Relaxed crystal structures

Y3GeTaCl5 (I-4m2), relaxed in r2SCAN+rVV10:
{"group": "I-4m2", "cell": {"a": 3.799, "c": 31.95}, "sites": [["Y", "2a", 0, 0, 0], ["Y", "4e", 0, 0, 0.17], ["Ge", "2c", 0, 0.5, 0.25], ["Ta", "2d", 0, 0.5, 0.75], ["Cl", "2b", 0, 0, 0.5], ["Cl", "4e", 0, 0, 0.0793], ["Cl", "4e", 0, 0, 0.3578]]}

Y3GeTaCl5 (P21/m), relaxed in r2SCAN+rVV10:
{"group": "P2_1/m", "cell": {"a": 7.804, "b": 3.568, "c": 17.433, "beta": 101.51}, "sites": [["Ta", "2e", 0.8548, 0.25, -0.006], ["Ge", "2e", 0.3706, 0.25, -0.0315], ["Y", "2e", 0.0859, 0.25, 0.1521], ["Y", "2e", 0.5887, 0.25, 0.1535], ["Cl", "2e", 0.3774, 0.75, 0.225], ["Cl", "2e", 0.8729, 0.75, 0.2239], ["Y", "2e", 0.7431, 0.75, 0.4846], ["Cl", "2e", 0.6915, 0.25, 0.3687], ["Cl", "2e", 0.9664, 0.25, 0.5742], ["Cl", "2e", 0.5998, 0.25, 0.5741]]}

Y3GeTaCl5 (P21/m), relaxed in r2SCAN+rVV10:
{"group": "P2_1/m", "cell": {"a": 7.09, "b": 4.072, "c": 69.564, "beta": 88.32}, "sites": [["Ta", "2e", -0.0066, 0.25, 0.0158], ["Ta", "2e", 0.2451, 0.75, 0.0171], ["Ta", "2e", 0.4975, 0.25, 0.0159], ["Ta", "2e", 0.7455, 0.75, 0.0156], ["Cl", "2e", 0.7344, 0.25, 0.0673], ["Cl", "2e", 0.2339, 0.75, 0.0666], ["Y", "2e", 1.0607, 0.25, 0.0891], ["Y", "2e", 0.5609, 0.75, 0.0892], ["Ge", "2e", 0.3869, 0.25, 0.1122], ["Ge", "2e", 0.8873, 0.75, 0.1122], ["Y", "2e", 0.7134, 0.25, 0.1353], ["Y", "2e", 0.2133, 0.75, 0.1353], ["Cl", "2e", 1.04, 0.25, 0.1575], ["Cl", "2e", 0.54, 0.75, 0.1575], ["Cl", "2e", 0.6977, 0.25, 0.1978], ["Cl", "2e", 0.1951, 0.75, 0.1979], ["Y", "2e", 1.023, 0.25, 0.2201], ["Y", "2e", 0.523, 0.75, 0.2199], ["Ge", "2e", 0.3509, 0.25, 0.243], ["Ge", "2e", 0.8477, 0.75, 0.2432], ["Y", "2e", 0.6758, 0.25, 0.2665], ["Y", "2e", 0.1754, 0.75, 0.266], ["Cl", "2e", 1.009, 0.25, 0.2883], ["Cl", "2e", 0.4958, 0.75, 0.2885], ["Y", "2e", 0.5417, 0.75, 0.348], ["Y", "2e", 0.0257, 0.25, 0.3778], ["Cl", "2e", 0.2693, 0.25, 0.3434], ["Cl", "2e", 0.6746, 0.25, 0.3252], ["Cl", "2e", 0.6336, 0.25, 0.3737], ["Cl", "2e", 0.2896, 0.75, 0.3803], ["Cl", "2e", 0.8662, 0.75, 0.4005], ["Cl", "2e", 0.9264, 0.75, 0.3525], ["Y", "2e", 0.0199, 0.75, 0.4385], ["Y", "2e", 0.5081, 0.25, 0.4698], ["Cl", "2e", 0.7553, 0.25, 0.436], ["Cl", "2e", 0.1844, 0.25, 0.416], ["Cl", "2e", 0.1167, 0.25, 0.4639], ["Cl", "2e", 0.7724, 0.75, 0.4724], ["Cl", "2e", 0.3417, 0.75, 0.4921], ["Cl", "2e", 0.4111, 0.75, 0.4442]]}

Y3GeTaCl5 (Pm), relaxed in r2SCAN+rVV10:
{"group": "Pm", "cell": {"a": 7.021, "b": 3.918, "c": 71.102, "beta": 92.76}, "sites": [["Ta", "1a", 0.159, 0, 0.0034], ["Ta", "1b", 0.4532, 0.5, 0.0141], ["Ta", "1a", 0.7383, 0, 0.0265], ["Ta", "1b", 0.0461, 0.5, 0.0319], ["Ge", "1a", 0.3478, 0, 0.0391], ["Y", "1b", 0.5752, 0.5, 0.0613], ["Y", "1a", 0.0637, 0, 0.068], ["Cl", "1b", 0.2769, 0.5, 0.0876], ["Cl", "1a", 0.7324, 0, 0.0863], ["Ta", "1b", 0.852, 0.5, 0.9968], ["Ta", "1a", 0.5579, 0, 0.986], ["Ta", "1b", 0.2731, 0.5, 0.9737], ["Ta", "1a", 0.9653, 0, 0.9683], ["Ge", "1b", 0.6631, 0.5, 0.961], ["Y", "1a", 0.4373, 0, 0.9388], ["Y", "1b", 0.949, 0.5, 0.9323], ["Cl", "1a", 0.741, 0, 0.9123], ["Cl", "1b", 0.2777, 0.5, 0.9138], ["Cl", "1a", 0.4519, 0, 0.1276], ["Cl", "1b", 0.9517, 0.5, 0.1272], ["Y", "1a", 0.7933, 0, 0.1498], ["Y", "1b", 0.2937, 0.5, 0.1498], ["Ge", "1a", 0.1347, 0, 0.1728], ["Ge", "1b", 0.635, 0.5, 0.1728], ["Y", "1a", 0.4763, 0, 0.1959], ["Y", "1b", 0.9763, 0.5, 0.1959], ["Cl", "1a", 0.8178, 0, 0.2182], ["Cl", "1b", 0.3179, 0.5, 0.2182], ["Cl", "1a", 0.5135, 0, 0.2587], ["Cl", "1b", 0.0135, 0.5, 0.2587], ["Y", "1a", 0.8552, 0, 0.281], ["Y", "1b", 0.3552, 0.5, 0.281], ["Ge", "1a", 0.1965, 0, 0.3041], ["Ge", "1b", 0.6965, 0.5, 0.3041], ["Y", "1a", 0.5379, 0, 0.3271], ["Y", "1b", 0.0379, 0.5, 0.3271], ["Cl", "1a", 0.8796, 0, 0.3494], ["Cl", "1b", 0.3795, 0.5, 0.3495], ["Cl", "1a", 0.576, 0, 0.3899], ["Cl", "1b", 0.0744, 0.5, 0.39], ["Y", "1a", 0.9169, 0, 0.4123], ["Y", "1b", 0.4168, 0.5, 0.4122], ["Ge", "1a", 0.2592, 0, 0.4353], ["Ge", "1b", 0.7572, 0.5, 0.4354], ["Y", "1a", 0.5998, 0, 0.4586], ["Y", "1b", 0.0993, 0.5, 0.4582], ["Cl", "1a", 0.9457, 0, 0.4807], ["Cl", "1b", 0.4369, 0.5, 0.4808], ["Y", "1b", 0.5256, 0.5, 0.5412], ["Y", "1a", 0.0276, 0, 0.5723], ["Cl", "1a", 0.2505, 0, 0.5366], ["Cl", "1a", 0.6481, 0, 0.5185], ["Cl", "1a", 0.6328, 0, 0.567], ["Cl", "1b", 0.2962, 0.5, 0.5744], ["Cl", "1b", 0.883, 0.5, 0.5948], ["Cl", "1b", 0.9161, 0.5, 0.5467], ["Y", "1b", 0.0755, 0.5, 0.6329], ["Y", "1a", 0.5788, 0, 0.6659], ["Cl", "1a", 0.8067, 0, 0.6307], ["Cl", "1a", 0.2276, 0, 0.6107], ["Cl", "1a", 0.1832, 0, 0.6587], ["Cl", "1b", 0.8471, 0.5, 0.6682], ["Cl", "1b", 0.4237, 0.5, 0.6878], ["Cl", "1b", 0.4707, 0.5, 0.6399], ["Y", "1a", 0.6631, 0, 0.8509], ["Y", "1b", 0.1616, 0.5, 0.8197], ["Cl", "1b", 0.9388, 0.5, 0.8554], ["Cl", "1b", 0.542, 0.5, 0.8736], ["Cl", "1b", 0.5564, 0.5, 0.825], ["Cl", "1a", 0.8931, 0, 0.8177], ["Cl", "1a", 0.3062, 0, 0.7972], ["Cl", "1a", 0.273, 0, 0.8453], ["Y", "1a", 0.1137, 0, 0.7592], ["Y", "1b", 0.6103, 0.5, 0.7262], ["Cl", "1b", 0.3824, 0.5, 0.7613], ["Cl", "1b", 0.9615, 0.5, 0.7813], ["Cl", "1b", 1.0059, 0.5, 0.7333], ["Cl", "1a", 0.342, 0, 0.7238], ["Cl", "1a", 0.7655, 0, 0.7042], ["Cl", "1a", 0.7184, 0, 0.7521]]}

Y3GeTaCl5 (P1), relaxed in r2SCAN+rVV10:
{"group": "P1", "cell": {"a": 6.715, "b": 6.787, "c": 40.8, "alpha": 89.33, "beta": 88.95, "gamma": 61.08}, "sites": [["Y", "1a", 0, 0, 0], ["Y", "1a", 0.0021, 0.0451, 0.4667], ["Y", "1a", 0.0169, 0.0457, 0.3198], ["Y", "1a", 0.2631, 0.3748, 0.9884], ["Y", "1a", 0.2952, 0.0346, 0.8436], ["Y", "1a", 0.2969, 0.7064, 0.7619], ["Y", "1a", 0.3231, 0.4057, 0.1783], ["Y", "1a", 0.5694, 0.7573, 0.1299], ["Y", "1a", 0.593, 0.6884, 0.9965], ["Y", "1a", 0.6287, 0.368, 0.8435], ["Y", "1a", 0.6303, 0.0397, 0.7619], ["Y", "1a", 0.6494, 0.7047, 0.6135], ["Y", "1a", 0.6685, 0.706, 0.4667], ["Y", "1a", 0.6833, 0.7066, 0.3199], ["Y", "1a", 0.9619, 0.7014, 0.8434], ["Y", "1a", 0.9635, 0.3732, 0.7619], ["Y", "1a", 0.9653, 0.0731, 0.1719], ["Y", "1a", 0.9831, 0.0439, 0.6135], ["Ge", "1a", 0.0333, 0.0351, 0.0774], ["Ge", "1a", 0.2963, 0.3702, 0.8027], ["Ge", "1a", 0.6291, 0.704, 0.8027], ["Ge", "1a", 0.63, 0.2886, 0.0373], ["Ge", "1a", 0.7703, 0.8692, 0.0692], ["Ge", "1a", 0.9628, 0.0374, 0.8027], ["Ta", "1a", 0.099, 0.6954, 0.1159], ["Ta", "1a", 0.1547, 0.2818, 0.1113], ["Ta", "1a", 0.2552, 0.6104, 0.056], ["Ta", "1a", 0.3526, 0.1091, 0.0527], ["Ta", "1a", 0.5628, 0.2886, 0.1046], ["Ta", "1a", 0.9042, 0.4534, 0.0564], ["Cl", "1a", 0.0274, 0.3423, 0.2136], ["Cl", "1a", 0.284, 0.0227, 0.9522], ["Cl", "1a", 0.293, 0.6976, 0.8831], ["Cl", "1a", 0.2984, 0.0426, 0.7224], ["Cl", "1a", 0.3078, 0.7314, 0.6496], ["Cl", "1a", 0.3248, 0.019, 0.5777], ["Cl", "1a", 0.3268, 0.7323, 0.5028], ["Cl", "1a", 0.3413, 0.7346, 0.3562], ["Cl", "1a", 0.3438, 0.0203, 0.4309], ["Cl", "1a", 0.3584, 0.0122, 0.2833], ["Cl", "1a", 0.3959, 0.7522, 0.195], ["Cl", "1a", 0.6273, 0.0327, 0.8829], ["Cl", "1a", 0.6312, 0.3752, 0.7224], ["Cl", "1a", 0.6353, 0.3563, 0.9548], ["Cl", "1a", 0.6586, 0.0962, 0.2144], ["Cl", "1a", 0.6691, 0.0147, 0.6498], ["Cl", "1a", 0.6728, 0.3726, 0.5778], ["Cl", "1a", 0.6875, 0.0166, 0.5029], ["Cl", "1a", 0.6927, 0.3738, 0.4309], ["Cl", "1a", 0.7003, 0.3754, 0.2852], ["Cl", "1a", 0.7035, 0.016, 0.3562], ["Cl", "1a", 0.9155, 0.7309, 0.9569], ["Cl", "1a", 0.9581, 0.376, 0.6495], ["Cl", "1a", 0.9607, 0.3674, 0.8831], ["Cl", "1a", 0.9654, 0.732, 0.5776], ["Cl", "1a", 0.9659, 0.7077, 0.7224], ["Cl", "1a", 0.9767, 0.3772, 0.5027], ["Cl", "1a", 0.9845, 0.7331, 0.4308], ["Cl", "1a", 0.9954, 0.7375, 0.2832], ["Cl", "1a", 0.9969, 0.3774, 0.3554]]}

Y3GeTaCl5 (P21/m), relaxed in r2SCAN+rVV10:
{"group": "P2_1/m", "cell": {"a": 7.047, "b": 3.891, "c": 72.609, "beta": 92.88}, "sites": [["Ta", "2e", 0.1537, 0.25, 0.0032], ["Ta", "2e", 0.4476, 0.75, 0.0138], ["Ta", "2e", 0.733, 0.25, 0.026], ["Ta", "2e", 0.0405, 0.75, 0.0311], ["Ge", "2e", 0.3425, 0.25, 0.0382], ["Y", "2e", 0.57, 0.75, 0.0601], ["Y", "2e", 0.0582, 0.25, 0.0664], ["Cl", "2e", 0.2685, 0.75, 0.0861], ["Cl", "2e", 0.7313, 0.25, 0.0847], ["Y", "2e", 0.3488, 0.75, 0.1463], ["Y", "2e", 0.8496, 0.25, 0.1769], ["Cl", "2e", 0.0738, 0.25, 0.1417], ["Cl", "2e", 0.4703, 0.25, 0.1241], ["Cl", "2e", 0.4557, 0.25, 0.1718], ["Cl", "2e", 0.1183, 0.75, 0.1788], ["Cl", "2e", 0.709, 0.75, 0.1993], ["Cl", "2e", 0.7388, 0.75, 0.1518], ["Y", "2e", 0.4177, 0.25, 0.2674], ["Y", "2e", 0.9164, 0.75, 0.2369], ["Cl", "2e", 0.692, 0.75, 0.2721], ["Cl", "2e", 0.2948, 0.75, 0.2897], ["Cl", "2e", 0.3103, 0.75, 0.242], ["Cl", "2e", 0.6476, 0.25, 0.235], ["Cl", "2e", 0.0569, 0.25, 0.2145], ["Cl", "2e", 0.0273, 0.25, 0.262], ["Cl", "2e", 1.0003, 0.75, 0.3268], ["Cl", "2e", 0.509, 0.25, 0.3267], ["Y", "2e", 0.3458, 0.75, 0.3485], ["Y", "2e", 0.8463, 0.25, 0.3488], ["Ge", "2e", 0.6859, 0.75, 0.3713], ["Ge", "2e", 0.1879, 0.25, 0.3712], ["Y", "2e", 0.0276, 0.75, 0.3939], ["Y", "2e", 0.5277, 0.25, 0.394], ["Cl", "2e", 0.3682, 0.75, 0.4158], ["Cl", "2e", 0.8697, 0.25, 0.4158], ["Cl", "2e", 0.0678, 0.75, 0.4555], ["Cl", "2e", 0.5679, 0.25, 0.4555], ["Y", "2e", 0.4092, 0.75, 0.4774], ["Y", "2e", 0.9092, 0.25, 0.4774], ["Ge", "2e", 0.75, 0.75, 0.5]]}

Y3GeTaCl5 (P21/m), relaxed in r2SCAN+rVV10:
{"group": "P2_1/m", "cell": {"a": 7.19, "b": 4.056, "c": 68.856, "beta": 93.69}, "sites": [["Ta", "2e", 0.5019, 0.75, 0.0168], ["Ta", "2e", 0.7603, 0.25, 0.0176], ["Ta", "2e", 0.019, 0.75, 0.0166], ["Ta", "2e", 0.2607, 0.25, 0.0161], ["Ge", "2e", 0.7794, 0.75, 0.0453], ["Y", "2e", 0.543, 0.25, 0.0605], ["Y", "2e", 0.0417, 0.25, 0.0595], ["Cl", "2e", 0.2981, 0.75, 0.0761], ["Cl", "2e", 0.8167, 0.25, 0.0891], ["Y", "2e", 0.2968, 0.75, 0.1416], ["Y", "2e", 0.809, 0.25, 0.1712], ["Cl", "2e", 0.0235, 0.25, 0.1374], ["Cl", "2e", 0.3982, 0.25, 0.1176], ["Cl", "2e", 0.4144, 0.25, 0.1672], ["Cl", "2e", 0.0737, 0.75, 0.1741], ["Cl", "2e", 0.6729, 0.75, 0.1942], ["Cl", "2e", 0.6842, 0.75, 0.1454], ["Y", "2e", 0.3769, 0.25, 0.2627], ["Y", "2e", 0.8655, 0.75, 0.2331], ["Cl", "2e", 0.6516, 0.75, 0.2676], ["Cl", "2e", 0.2666, 0.75, 0.2858], ["Cl", "2e", 0.2605, 0.75, 0.2368], ["Cl", "2e", 0.6007, 0.25, 0.2304], ["Cl", "2e", 0, 0.25, 0.21], ["Cl", "2e", 0.9887, 0.25, 0.2585], ["Cl", "2e", 0.969, 0.75, 0.3227], ["Cl", "2e", 0.4832, 0.25, 0.3225], ["Y", "2e", 0.3219, 0.75, 0.3447], ["Y", "2e", 0.8226, 0.25, 0.3452], ["Ge", "2e", 0.6667, 0.75, 0.3683], ["Ge", "2e", 0.1697, 0.25, 0.3681], ["Y", "2e", 0.0142, 0.75, 0.3914], ["Y", "2e", 0.5143, 0.25, 0.3916], ["Cl", "2e", 0.3586, 0.75, 0.4138], ["Cl", "2e", 0.8614, 0.25, 0.4138], ["Cl", "2e", 0.058, 0.75, 0.4544], ["Cl", "2e", 0.5583, 0.25, 0.4544], ["Y", "2e", 0.404, 0.75, 0.4767], ["Y", "2e", 0.904, 0.25, 0.4767], ["Ge", "2e", 0.7499, 0.75, 0.5]]}

Y3GeTaCl5 (P21/m), relaxed in r2SCAN+rVV10:
{"group": "P2_1/m", "cell": {"a": 13.675, "b": 3.78, "c": 17.901, "beta": 93.77}, "sites": [["Y", "2e", 0.0197, 0.25, 0.2777], ["Y", "2e", 0.2216, 0.25, 0.7094], ["Y", "2e", 0.2282, 0.25, 0.9445], ["Y", "2e", 0.5957, 0.25, 0.4094], ["Y", "2e", 0.6587, 0.25, 0.8291], ["Y", "2e", 0.7663, 0.25, 0.6014], ["Ge", "2e", 0.0149, 0.25, 0.6115], ["Ge", "2e", 0.263, 0.25, 0.5307], ["Ta", "2e", 0.0764, 0.25, 0.4702], ["Ta", "2e", 0.8536, 0.25, 0.4206], ["Cl", "2e", 0.0779, 0.25, 0.816], ["Cl", "2e", 0.2177, 0.25, 0.1065], ["Cl", "2e", 0.3483, 0.25, 0.2893], ["Cl", "2e", 0.421, 0.25, 0.707], ["Cl", "2e", 0.4691, 0.25, 0.1402], ["Cl", "2e", 0.5564, 0.25, 0.5648], ["Cl", "2e", 0.6431, 0.25, 0.9947], ["Cl", "2e", 0.7204, 0.25, 0.1653], ["Cl", "2e", 0.8404, 0.25, 0.7539], ["Cl", "2e", 0.899, 0.25, 0.0271]]}
